Relaxed structures: Fm-3m Xe(110) on F-43m NbFeSb(110)

1 cell of Xe(110) on 1 of NbFeSb(110), with [1-10] along [1-10]; the film is strained by −3.4% and −3.4% in the plane and +3.9% along its normal. The learned potential PET-MAD placed the film on the substrate, for up to three pairs of terminations. DFT then relaxed up to 6 Å on each side of the interface, with the rest of the substrate held and the rest of the film rigid, and the same atoms of each slab alone.

The interface (Fe11Nb11Sb11Xe9), relaxed in r2SCAN+rVV10:
42
Lattice="4.1792 0 0 0 5.9102 0 0 0 56" pbc="T T F"
Sb 4.176 3.039 7.126
Nb 4.178 0.054 7.418
Fe 2.092 1.48 7.479
Nb 2.09 2.962 9.32
Fe 0 4.489 9.386
Sb 2.09 0.003 9.456
Nb 0.001 0.015 11.515
Fe 2.089 1.488 11.524
Sb 4.178 2.97 11.457
Sb 2.09 0 13.579
Nb 2.09 2.955 13.579
Fe 0 4.433 13.579
Nb 0 0 15.669
Fe 2.09 1.478 15.669
Sb 0 2.955 15.669
Sb 2.09 0 17.758
Nb 2.09 2.955 17.758
Fe 0 4.433 17.758
Nb 0 0 19.848
Fe 2.09 1.478 19.848
Sb 0 2.955 19.848
Sb 2.09 0 21.937
Nb 2.09 2.955 21.937
Fe 0 4.433 21.937
Nb 0.001 0.014 24.003
Fe 2.09 1.476 24.014
Sb 0.001 2.968 24.053
Sb 2.091 5.877 26.058
Nb 2.091 2.91 26.189
Fe 0.001 4.474 26.151
Nb 0.002 0.023 28.063
Fe 2.091 1.449 28.073
Sb 0.002 3.063 28.375
Xe 2.111 0.36 30.75
Xe 0.038 3.334 32.851
Xe 2.153 0.384 35.116
Xe 0.072 3.339 37.352
Xe 2.162 0.384 39.6
Xe 0.072 3.339 41.847
Xe 2.147 0.378 44.154
Xe 0.058 3.332 46.432
Xe 2.165 0.379 48.792

The strained slab of Fm-3m Xe(110) alone (Xe9), relaxed in r2SCAN+rVV10:
9
Lattice="4.1792 0 0 0 5.9102 0 0 0 32" pbc="T T F"
Xe 2.176 0.389 6.814
Xe 0.085 3.35 9.176
Xe 2.174 0.391 11.436
Xe 0.086 3.343 13.746
Xe 2.175 0.387 15.994
Xe 0.086 3.343 18.241
Xe 2.161 0.382 20.547
Xe 0.071 3.336 22.826
Xe 2.179 0.383 25.186
